Relaxed structures: P63/mmc Ti2AlC(0001) on P42/mnm MgTa2O6(101)

12 cells of Ti2AlC(0001) on 2 of MgTa2O6(101), with [1-210] along [010]; the film is strained by +2.8% and −2.5% in the plane and +0.0% along its normal. The learned potential PET-MAD placed the film on the substrate, for up to three pairs of terminations. DFT then relaxed up to 6 Å on each side of the interface, with the rest of the substrate held and the rest of the film rigid, and the same atoms of each slab alone.

The interface (24 Al, 24 C, 20 Mg, 120 O, 40 Ta and 48 Ti atoms), relaxed in r2SCAN+rVV10:
276
Lattice="9.4115 0 0 0 10.3119 0 0 0 48" pbc="T T F"
O 4.175 10.279 7.319
O 8.88 10.279 7.319
O 1.292 3.389 7.501
O 5.998 3.389 7.501
Mg 0.153 1.803 7.729
Mg 4.858 1.803 7.729
O 3.883 7.61 8.664
O 8.589 7.61 8.664
O 3.348 2.398 8.887
O 8.054 2.398 8.887
Ta 2.143 4.157 8.941
Ta 6.849 4.157 8.941
O 1.369 5.855 8.943
O 6.075 5.855 8.943
Ta 4.54 9.388 8.866
Ta 9.245 9.388 8.866
O 1.134 0.635 9.065
O 5.84 0.635 9.065
O 3.772 4.888 9.866
O 8.478 4.888 9.866
Ta 0.018 6.63 10.139
Ta 4.724 6.63 10.139
O 1.002 8.355 10.225
O 5.708 8.355 10.225
O 3.344 10.017 10.153
O 8.05 10.017 10.153
Ta 2.395 1.444 10.279
Ta 7.101 1.444 10.279
O 1.368 3.18 10.365
O 6.074 3.18 10.365
O 3.339 7.137 11.504
O 8.045 7.137 11.504
O 3.754 2.049 11.568
O 8.46 2.049 11.568
Mg 4.661 3.934 11.642
Mg 9.367 3.934 11.642
Mg 2.318 8.99 11.64
Mg 7.023 8.99 11.64
O 0.975 5.746 11.696
O 5.68 5.746 11.696
O 1.413 0.574 11.77
O 6.118 0.574 11.77
O 3.242 4.536 12.924
O 7.948 4.536 12.924
O 3.807 9.691 12.93
O 8.513 9.691 12.93
Ta 0 1.157 13.019
Ta 4.706 1.157 13.019
Ta 2.353 6.313 13.019
Ta 7.059 6.313 13.019
O 0.95 2.876 13.205
O 5.656 2.876 13.205
O 1.403 8.032 13.205
O 6.108 8.032 13.205
O 3.303 1.855 14.237
O 8.009 1.855 14.237
O 3.756 7.011 14.237
O 8.461 7.011 14.237
Ta 2.353 3.574 14.424
Ta 7.059 3.574 14.424
Ta 0 8.73 14.424
Ta 4.706 8.73 14.424
O 0.897 0.197 14.519
O 5.603 0.197 14.519
O 1.456 5.353 14.519
O 6.162 5.353 14.519
O 3.756 4.156 15.701
O 8.461 4.156 15.701
O 3.303 9.312 15.701
O 8.009 9.312 15.701
Mg 2.353 0.861 15.815
Mg 7.059 0.861 15.815
Mg 0 6.017 15.815
Mg 4.706 6.017 15.815
O 1.403 2.722 15.928
O 6.108 2.722 15.928
O 0.95 7.878 15.928
O 5.656 7.878 15.928
O 3.809 1.526 17.11
O 8.515 1.526 17.11
O 3.25 6.681 17.11
O 7.955 6.681 17.11
Ta 0 3.304 17.206
Ta 4.706 3.304 17.206
Ta 2.353 8.46 17.206
Ta 7.059 8.46 17.206
O 0.95 5.023 17.392
O 5.656 5.023 17.392
O 1.403 10.179 17.392
O 6.108 10.179 17.392
O 3.303 4.002 18.425
O 8.009 4.002 18.425
O 3.756 9.158 18.425
O 8.461 9.158 18.425
Ta 0 0.566 18.611
Ta 4.706 0.566 18.611
Ta 2.353 5.721 18.611
Ta 7.059 5.721 18.611
O 0.897 2.344 18.706
O 5.603 2.344 18.706
O 1.456 7.5 18.706
O 6.162 7.5 18.706
O 3.303 1.148 19.889
O 8.009 1.148 19.889
O 3.756 6.303 19.889
O 8.461 6.303 19.889
Mg 2.353 3.008 20.002
Mg 7.059 3.008 20.002
Mg 0 8.165 20.002
Mg 4.706 8.165 20.002
O 1.403 4.87 20.116
O 6.108 4.87 20.116
O 0.95 10.025 20.116
O 5.656 10.025 20.116
O 3.809 3.673 21.298
O 8.515 3.673 21.298
O 3.25 8.829 21.298
O 7.955 8.829 21.298
Ta 2.353 0.296 21.393
Ta 7.059 0.296 21.393
Ta 0 5.452 21.393
Ta 4.706 5.452 21.393
O 1.403 2.015 21.58
O 6.108 2.015 21.58
O 0.95 7.171 21.58
O 5.656 7.171 21.58
O 3.756 0.994 22.612
O 8.461 0.994 22.612
O 3.303 6.15 22.612
O 8.009 6.15 22.612
Ta 0.02 2.709 22.842
Ta 4.658 2.719 22.812
Ta 2.369 7.864 22.768
Ta 7.04 7.877 22.794
O 0.902 4.505 22.901
O 5.596 4.487 22.872
O 1.476 9.643 22.904
O 6.153 9.637 22.878
Mg 7.117 5.023 23.977
O 3.824 8.478 23.981
O 8.45 8.487 24.011
Mg 0.007 0.021 24.125
Mg 4.751 0.075 24.192
O 3.406 3.293 24.209
O 8.081 3.273 24.162
Mg 2.368 5.088 24.173
O 1.034 1.909 24.33
O 5.704 1.911 24.309
O 1.436 7.022 24.335
O 6.189 6.931 24.418
O 8.482 5.773 25.325
O 8.091 0.798 25.472
Ta 9.36 7.546 25.482
O 3.465 0.663 25.636
O 3.574 6.014 25.557
Ta 4.738 7.842 25.554
O 5.799 9.387 25.648
Ta 7.004 2.404 25.659
O 0.772 9.313 25.74
Ta 2.368 2.312 25.781
O 1.399 4.151 25.845
O 6.186 4.321 25.798
Mg 6.954 6.314 26.416
O 7.826 8.069 26.628
O 3.315 8.553 26.621
Ta 4.497 4.662 26.737
Ta 2.083 10.183 26.811
Ta 9.277 4.614 26.851
Ta 7.353 9.996 26.954
O 6.229 1.462 27.119
O 3.934 2.925 27.097
Mg 2.508 6.816 27.069
O 8.315 3.028 27.186
O 0.604 6.66 27.169
O 5.262 6.692 27.229
O 1.696 1.729 27.678
O 7.72 5.494 27.992
O 2.973 5.043 28.077
O 9.094 9.75 28.086
O 5.991 9.415 28.218
Ti 6.051 1.018 29.242
Ti 9.072 1.031 29.347
Ti 4.337 3.73 29.349
Ti 7.591 3.737 29.256
Ti 6.017 6.183 29.311
Ti 9.14 6.209 29.341
Ti 4.39 8.846 29.316
Ti 2.746 1.107 29.384
Ti 1.351 3.728 29.357
Ti 1.22 8.848 29.401
Ti 7.578 8.834 29.449
Ti 2.861 6.229 29.62
C 5.999 2.823 30.341
C 4.416 0.237 30.421
C 9.127 2.844 30.4
C 1.238 0.246 30.518
C 7.543 0.222 30.548
C 2.842 2.821 30.493
C 5.959 7.94 30.488
C 9.131 7.947 30.53
C 1.269 5.389 30.568
C 4.457 5.386 30.571
C 7.557 5.369 30.566
C 2.834 8.014 30.597
Ti 1.242 1.99 31.636
Ti 4.451 1.958 31.576
Ti 7.542 1.992 31.59
Ti 6 4.495 31.643
Ti 7.543 7.119 31.65
Ti 2.852 4.512 31.729
Ti 9.11 4.517 31.654
Ti 1.257 7.14 31.709
Ti 4.447 7.145 31.684
Ti 2.85 9.726 31.66
Ti 5.963 9.695 31.664
Ti 9.114 9.699 31.707
Al 2.842 1.158 33.914
Al 5.98 1.158 33.914
Al 9.117 1.158 33.914
Al 1.274 3.736 33.914
Al 4.411 3.736 33.914
Al 7.548 3.736 33.914
Al 2.842 6.314 33.914
Al 5.98 6.314 33.914
Al 9.117 6.314 33.914
Al 1.274 8.892 33.914
Al 4.411 8.892 33.914
Al 7.548 8.892 33.914
Ti 1.278 2.002 36.163
Ti 4.415 2.002 36.163
Ti 7.552 2.002 36.163
Ti 2.846 4.58 36.163
Ti 5.984 4.58 36.163
Ti 9.121 4.58 36.163
Ti 1.278 7.158 36.163
Ti 4.415 7.158 36.163
Ti 7.552 7.158 36.163
Ti 2.846 9.736 36.163
Ti 5.984 9.736 36.163
Ti 9.121 9.736 36.163
C 1.278 0.278 37.31
C 4.416 0.278 37.31
C 7.553 0.278 37.31
C 2.847 2.856 37.31
C 5.984 2.856 37.31
C 9.121 2.856 37.31
C 1.278 5.434 37.31
C 4.416 5.434 37.31
C 7.553 5.434 37.31
C 2.847 8.012 37.31
C 5.984 8.012 37.31
C 9.121 8.012 37.31
Ti 2.847 1.129 38.467
Ti 5.984 1.129 38.467
Ti 9.121 1.129 38.467
Ti 1.278 3.707 38.467
Ti 4.415 3.707 38.467
Ti 7.552 3.707 38.467
Ti 2.847 6.285 38.467
Ti 5.984 6.285 38.467
Ti 9.121 6.285 38.467
Ti 1.278 8.863 38.467
Ti 4.415 8.863 38.467
Ti 7.552 8.863 38.467
Al 1.283 1.958 40.7
Al 4.42 1.958 40.7
Al 7.557 1.958 40.7
Al 2.851 4.536 40.7
Al 5.989 4.536 40.7
Al 9.126 4.536 40.7
Al 1.283 7.114 40.7
Al 4.42 7.114 40.7
Al 7.557 7.114 40.7
Al 2.851 9.692 40.7
Al 5.989 9.692 40.7
Al 9.126 9.692 40.7

The strained slab of P63/mmc Ti2AlC(0001) alone (24 Al, 24 C and 48 Ti atoms), relaxed in r2SCAN+rVV10:
96
Lattice="9.4115 0 0 0 10.3119 0 0 0 25.6" pbc="T T F"
Ti 2.783 1.088 7.137
Ti 5.92 1.088 7.137
Ti 9.057 1.088 7.137
Ti 1.215 3.666 7.137
Ti 4.351 3.666 7.137
Ti 7.489 3.666 7.137
Ti 2.783 6.244 7.137
Ti 5.92 6.244 7.137
Ti 9.057 6.244 7.137
Ti 1.214 8.822 7.137
Ti 4.352 8.822 7.137
Ti 7.489 8.822 7.137
C 1.214 0.241 8.249
C 4.352 0.241 8.249
C 7.489 0.241 8.249
C 2.783 2.819 8.25
C 5.92 2.819 8.249
C 9.057 2.819 8.249
C 1.214 5.397 8.249
C 4.352 5.397 8.249
C 7.489 5.397 8.249
C 2.783 7.975 8.249
C 5.92 7.975 8.249
C 9.057 7.975 8.249
Ti 1.214 1.968 9.426
Ti 4.352 1.968 9.426
Ti 7.489 1.968 9.427
Ti 2.783 4.546 9.426
Ti 5.92 4.546 9.426
Ti 9.057 4.546 9.426
Ti 1.214 7.124 9.426
Ti 4.352 7.124 9.426
Ti 7.489 7.124 9.426
Ti 2.783 9.702 9.426
Ti 5.92 9.702 9.426
Ti 9.057 9.702 9.426
Al 2.783 1.157 11.685
Al 5.92 1.157 11.685
Al 9.057 1.157 11.685
Al 1.214 3.735 11.685
Al 4.351 3.735 11.685
Al 7.488 3.735 11.685
Al 2.783 6.313 11.685
Al 5.92 6.313 11.685
Al 9.057 6.313 11.685
Al 1.214 8.891 11.685
Al 4.351 8.891 11.685
Al 7.488 8.891 11.685
Ti 1.218 2.001 13.934
Ti 4.355 2.001 13.934
Ti 7.492 2.001 13.934
Ti 2.786 4.579 13.934
Ti 5.923 4.579 13.934
Ti 9.061 4.579 13.934
Ti 1.218 7.157 13.934
Ti 4.355 7.157 13.934
Ti 7.492 7.157 13.934
Ti 2.786 9.735 13.934
Ti 5.923 9.735 13.934
Ti 9.061 9.735 13.934
C 1.218 0.277 15.08
C 4.356 0.277 15.08
C 7.493 0.277 15.08
C 2.787 2.855 15.08
C 5.924 2.855 15.08
C 9.061 2.855 15.08
C 1.218 5.433 15.08
C 4.356 5.433 15.08
C 7.493 5.433 15.08
C 2.787 8.011 15.08
C 5.924 8.011 15.08
C 9.061 8.011 15.08
Ti 2.787 1.128 16.238
Ti 5.924 1.128 16.238
Ti 9.061 1.128 16.238
Ti 1.218 3.706 16.238
Ti 4.355 3.706 16.238
Ti 7.492 3.706 16.238
Ti 2.787 6.284 16.238
Ti 5.924 6.284 16.238
Ti 9.061 6.284 16.238
Ti 1.218 8.862 16.238
Ti 4.355 8.862 16.238
Ti 7.492 8.862 16.238
Al 1.223 1.957 18.471
Al 4.36 1.957 18.471
Al 7.497 1.957 18.471
Al 2.791 4.535 18.471
Al 5.929 4.535 18.471
Al 9.066 4.535 18.471
Al 1.223 7.113 18.471
Al 4.36 7.113 18.471
Al 7.497 7.113 18.471
Al 2.791 9.691 18.471
Al 5.929 9.691 18.471
Al 9.066 9.691 18.471
